Relaxed structures from a DFT study of interstitial H in amorphous In-Ga oxide (In:Ga = 1:5)

They can include metastable forms and reference structures, such as a clean host or a free molecule. Learned potentials proposed many of the starting structures, and made any amorphous part.

A periodic cell (Ga60HIn12O108, charge -1), relaxed in HSE06:
181
Lattice="13.0556 0 0 0 13.0556 0 0 0 13.0556" pbc="T T T"
Ga 9.747 9.996 0.013
O 7.898 1.032 0.119
O 11.664 5.081 0.235
In 7.865 7.716 0.186
O 9.337 11.761 0.238
Ga 0.388 4.61 0.568
In 1.904 7.683 0.601
O 9.53 6.477 0.718
Ga 11.357 6.951 0.748
O 0.236 2.756 0.768
O 2.044 5.54 0.929
O 11.024 8.882 0.88
O 4.572 0.673 1.049
O 5.822 3.388 0.989
Ga 4.566 9.209 1.01
Ga 4.156 2.463 1.122
Ga 5.559 5.183 1.218
O 3.864 10.911 1.243
O 8.356 9.358 1.345
O 6.522 12.043 1.413
O 9.234 3.785 1.506
O 7.083 6.114 1.597
O 12.512 11.28 1.578
O 10.18 0.751 1.72
Ga 1.444 11.152 1.693
Ga 8.729 5.462 2.08
O 3.379 8.185 2.116
O 0.96 9.293 2.064
Ga 4.817 12.23 2.119
In 8.457 12.26 2.133
Ga 12.101 9.559 2.162
O 0.104 0.629 2.315
O 3.032 3.18 2.339
Ga 11.562 12.713 2.493
Ga 0.204 2.494 2.627
O 4.445 5.643 2.598
O 11.813 6.831 2.568
O 5.847 8.665 2.642
O 0.494 4.447 2.662
Ga 2.543 5.016 2.721
In 9.418 2.309 2.932
Ga 7.581 9.16 2.987
O 10.204 11.483 3.019
Ga 4.699 7.348 3.177
O 2.146 11.938 3.163
O 11.501 2.688 3.466
O 8.168 0.78 3.607
O 1.558 6.701 3.597
O 9.449 5.861 3.723
O 7.775 10.879 3.715
Ga 12.995 5.859 3.84
O 7.792 3.687 3.906
Ga 10.589 7.441 3.895
In 1.859 8.678 3.887
O 11.517 9.247 3.865
O 4.904 11.941 3.927
Ga 0.951 0.133 3.987
O 9.045 8.552 3.991
O 1.391 1.955 4.089
O 4.822 2.154 4.237
Ga 9.889 10.201 4.291
Ga 3.1 2.724 4.376
O 12.203 12.663 4.398
O 2.888 4.569 4.553
Ga 6.199 3.138 4.818
Ga 6.331 11.099 4.849
O 3.254 9.736 4.902
H 12.684 9.721 4.868
Ga 3.347 11.61 4.916
O 4.227 7.259 4.961
Ga 11.861 3.291 5.133
Ga 8.791 4.756 5.052
O 11.842 6.717 5.079
O 0.538 9.85 5.241
Ga 7.986 0.591 5.394
O 0.115 4.482 5.396
O 6.247 9.389 5.361
O 5.593 4.702 5.621
O 1.851 12.529 5.579
O 10.104 3.6 5.691
Ga 3.888 5.571 5.774
Ga 4.615 8.873 5.859
Ga 11.142 12.52 5.865
O 10.146 10.951 5.956
O 9.73 0.658 6.063
O 7.338 2.194 6.073
O 6.914 12.335 6.077
O 11.994 2.024 6.502
O 2.589 2.745 6.47
O 8.116 5.64 6.454
Ga 0.879 11.263 6.482
O 4.268 11.516 6.576
Ga 1.359 4.115 6.713
O 10.297 8.383 6.655
Ga 11.895 7.376 6.819
Ga 10.139 2.223 6.958
O 2.325 5.615 6.985
Ga 6.41 5.443 7.198
O 12.465 12.191 7.154
O 4.889 1.273 7.26
Ga 5.6 12.692 7.418
O 4.687 6.193 7.487
Ga 10.156 10.007 7.64
O 4.543 9.009 7.689
Ga 3.259 1.728 7.849
O 10.984 6.106 7.793
In 9.025 7.031 7.842
O 1.807 10.386 7.771
Ga 7.197 2.228 7.919
Ga 0.006 1.725 7.995
O 6.274 3.807 8.211
In 0.673 8.58 8.215
O 0.61 3.446 8.345
O 6.956 6.915 8.331
Ga 3.631 10.586 8.252
O 1.633 0.862 8.435
O 9.076 2.538 8.388
O 7.202 0.496 8.525
Ga 3.163 6.151 8.566
O 9.935 11.859 8.555
O 11.72 10.056 8.747
Ga 5.632 8.045 8.827
O 9.047 9.031 8.787
O 11.618 1.048 8.922
O 2.401 7.729 8.937
O 5.008 11.766 8.916
Ga 11.76 12.097 8.946
Ga 8.584 12.732 9.472
O 3.951 2.305 9.559
Ga 5.04 3.813 9.599
O 9.175 5.718 9.559
Ga 11.117 5.802 9.599
O 0.084 5.832 9.706
O 3.562 4.89 9.847
O 6.372 9.308 9.978
In 10.323 2.308 10.149
Ga 0.23 3.989 10.148
O 11.404 4.01 10.147
O 3.35 10.165 10.139
Ga 1.261 0.465 10.239
O 4.561 7.423 10.236
O 0.069 12.117 10.239
Ga 8.187 9.554 10.273
Ga 5.909 11.084 10.322
O 0.436 8.783 10.407
Ga 11.623 9.092 10.373
O 7.749 11.382 10.37
Ga 2.92 8.406 10.643
Ga 7.896 5.226 10.703
O 11.28 7.324 10.731
O 9.344 0.661 10.832
O 6.378 4.069 10.827
O 0.392 1.989 10.88
O 2.82 0.118 11.136
Ga 0.263 7.007 11.121
Ga 3.975 1.538 11.258
O 7.192 6.662 11.549
O 5.753 1.295 11.642
O 2.15 6.931 11.567
O 11.111 10.325 11.615
O 8.73 4.002 11.847
O 0.951 4.442 11.795
Ga 5.442 7.125 11.78
O 8.841 8.967 11.827
In 2.95 4.92 11.937
O 5.338 11.661 11.94
In 3.298 11.199 12.019
In 12.636 11.47 12.249
O 10.74 2.397 12.347
In 7.056 2.797 12.419
O 3.516 2.885 12.444
Ga 12.527 1.805 12.493
O 11.735 0.172 12.619
O 3.182 9.054 12.563
Ga 9.78 0.474 12.768
O 4.672 5.782 12.761
Ga 6.226 0.004 12.931
Ga 10.198 4.046 12.988
O 13.026 7.276 12.974
O 5.824 8.447 12.983
O 1.484 11.447 12.956

A periodic cell (Ga60In12O108), relaxed in r2SCAN:
180
Lattice="13.0556 0 0 0 13.0556 0 0 0 13.0556" pbc="T T T"
Ga 9.739 9.983 0.006
O 7.891 1.023 0.072
O 0.03 7.058 0.11
O 11.632 5.008 0.238
In 7.892 7.66 0.248
O 9.253 11.734 0.222
Ga 0.387 4.603 0.566
O 0.223 2.728 0.746
O 9.505 6.382 0.793
Ga 11.327 6.863 0.769
In 1.943 7.629 0.759
O 11.07 8.8 0.798
Ga 4.657 9.167 0.922
O 4.55 0.627 1.008
O 5.809 3.349 0.992
O 2.117 5.446 0.954
Ga 4.144 2.417 1.116
Ga 5.518 5.145 1.238
O 3.849 10.859 1.288
O 9.095 3.692 1.438
O 8.413 9.345 1.359
O 12.422 11.263 1.373
O 6.49 12.013 1.403
O 7.053 6.058 1.593
Ga 1.874 10.985 1.63
O 10.16 0.672 1.674
O 3.554 8.101 1.962
Ga 12.199 9.576 1.994
Ga 8.647 5.347 2.13
O 1.071 9.301 2.062
Ga 4.804 12.231 2.142
In 8.442 12.145 2.163
O 0.047 0.606 2.274
O 3.033 3.082 2.377
Ga 11.541 12.618 2.388
Ga 0.171 2.456 2.601
O 11.762 6.67 2.6
O 0.525 4.402 2.661
Ga 2.576 4.916 2.715
O 4.452 5.573 2.666
O 5.981 8.56 2.651
In 9.398 2.227 2.877
Ga 7.685 9.157 3.021
O 10.227 11.332 2.966
O 2.192 12.004 3.108
Ga 4.705 7.339 3.179
O 11.444 2.719 3.43
O 8.206 0.706 3.639
O 1.466 6.803 3.625
O 7.676 10.854 3.727
O 9.401 5.752 3.77
O 11.971 9.315 3.799
Ga 0.863 0.072 3.925
O 7.75 3.663 3.91
Ga 13.009 5.791 3.858
Ga 10.551 7.251 3.865
O 9.286 8.594 3.931
O 4.798 11.876 3.933
O 1.333 1.895 4.118
O 4.787 2.124 4.315
In 1.057 8.7 4.28
Ga 10.299 10.128 4.334
O 12.104 12.655 4.336
Ga 3.049 2.671 4.398
O 2.812 4.547 4.574
Ga 6.243 11.075 4.841
Ga 6.149 3.147 4.854
Ga 3.178 11.531 4.862
O 4.204 7.236 4.952
O 2.842 9.673 4.969
Ga 11.825 3.235 5.123
Ga 8.773 4.633 5.123
O 11.877 6.846 5.113
Ga 7.978 0.596 5.43
O 0.049 4.487 5.382
O 6.003 9.408 5.421
O 1.54 12.228 5.492
O 5.551 4.736 5.675
O 10.128 3.575 5.826
Ga 3.857 5.592 5.757
Ga 4.34 8.879 5.816
Ga 11.152 12.629 5.868
O 10.277 10.984 5.964
O 7.308 2.211 6.083
O 6.867 12.332 6.055
O 9.686 0.657 6.198
O 0.185 9.182 6.248
O 12.033 1.934 6.439
O 2.58 2.763 6.47
O 8.15 5.625 6.48
O 4.165 11.625 6.528
O 10.116 8.548 6.591
Ga 0.632 11.052 6.561
Ga 1.362 4.171 6.658
Ga 11.861 7.853 6.674
O 2.332 5.679 6.963
Ga 10.183 2.186 7.126
Ga 6.416 5.511 7.21
O 12.377 12.205 7.235
O 4.96 1.363 7.36
Ga 5.575 12.723 7.368
O 4.685 6.345 7.598
O 4.336 9.031 7.673
Ga 10.263 10.086 7.698
In 9.103 7.065 7.822
Ga 3.277 1.804 7.88
Ga 7.092 2.227 7.93
O 11.253 6.621 7.913
O 1.818 10.826 7.911
Ga 0.038 1.83 7.965
O 6.244 3.877 8.218
Ga 3.649 10.704 8.189
O 0.605 3.555 8.31
O 7.026 7.014 8.278
O 1.629 0.934 8.419
O 8.975 2.59 8.438
O 7.222 0.459 8.504
Ga 3.041 6.288 8.58
Ga 5.557 8.029 8.674
O 11.899 9.649 8.671
O 10.012 11.783 8.657
O 11.513 1.26 8.841
O 4.994 11.808 8.907
Ga 11.707 12.431 9.002
O 2.192 7.803 9.122
O 9.439 8.998 9.111
In 0.943 9.51 9.164
O 9.271 5.686 9.445
Ga 8.588 12.734 9.485
O 3.911 2.412 9.576
Ga 5 3.932 9.597
Ga 11.229 5.883 9.621
O 3.505 4.997 9.843
O 0.144 5.912 9.827
O 6.397 9.357 9.757
O 11.439 4.052 10.061
O 3.094 10.155 10.081
O 0.078 12.072 10.14
Ga 1.272 0.466 10.208
Ga 0.254 4.028 10.161
O 4.627 7.456 10.229
In 10.133 2.505 10.252
Ga 8.162 9.504 10.312
Ga 5.969 11.118 10.268
Ga 11.219 8.994 10.373
O 7.794 11.362 10.39
Ga 7.96 5.206 10.598
O 9.404 0.652 10.793
O 0.377 1.964 10.834
O 6.38 4.112 10.817
Ga 3.064 8.35 10.785
O 11.267 7.243 10.944
O 2.855 0.123 11.05
O 0.2 9.004 10.992
Ga 3.981 1.566 11.235
Ga 0.239 7.08 11.283
O 7.307 6.625 11.506
O 10.925 10.407 11.513
O 5.753 1.266 11.597
O 8.814 3.904 11.677
O 2.155 6.969 11.7
Ga 5.556 7.057 11.738
O 0.974 4.388 11.816
O 8.821 8.897 11.857
In 3.302 11.228 11.932
O 5.357 11.609 11.905
In 2.953 4.93 11.96
In 12.638 11.296 12.234
O 10.745 2.356 12.374
In 7.039 2.793 12.393
O 3.518 2.879 12.449
O 11.746 0.092 12.479
Ga 12.533 1.737 12.472
O 3.286 9.112 12.536
Ga 9.798 0.407 12.733
O 4.716 5.776 12.742
O 5.93 8.455 12.882
O 1.53 11.456 12.94
Ga 6.237 13.04 12.915
Ga 10.173 3.994 13.008
